Relaxed point defects in Pd5B2 (C2/c)

Each is one defect in a periodic cell, named by the atoms that it adds and removes. Nearby atoms may have rearranged, and its site needn't be the most stable one. Unless it was free, the lattice is the bulk crystal's, which may come from another functional.

One interstitial H atom (B4HPd10), relaxed in r2SCAN with the lattice free:
15
Lattice="0.6692 -0.0025 -5.4626 -0.6997 5.0131 5.4606 5.0239 12.4938 10.9289" pbc="T T T"
B 1.465 3.845 0.305
Pd -0.068 5.212 1.277
Pd 1.045 2.808 2.187
H 3.267 8.69 2.514
B 1.17 5.899 3.078
Pd -0.413 4.526 3.991
Pd 2.229 9.548 4.384
Pd 0.691 6.912 4.928
Pd 4.541 10.315 5.81
Pd 3 7.688 6.361
Pd 1.91 10.209 7.104
B 4.088 11.333 7.67
Pd 4.186 14.417 8.557
Pd 2.629 12.049 9.102
B 3.795 13.37 10.448
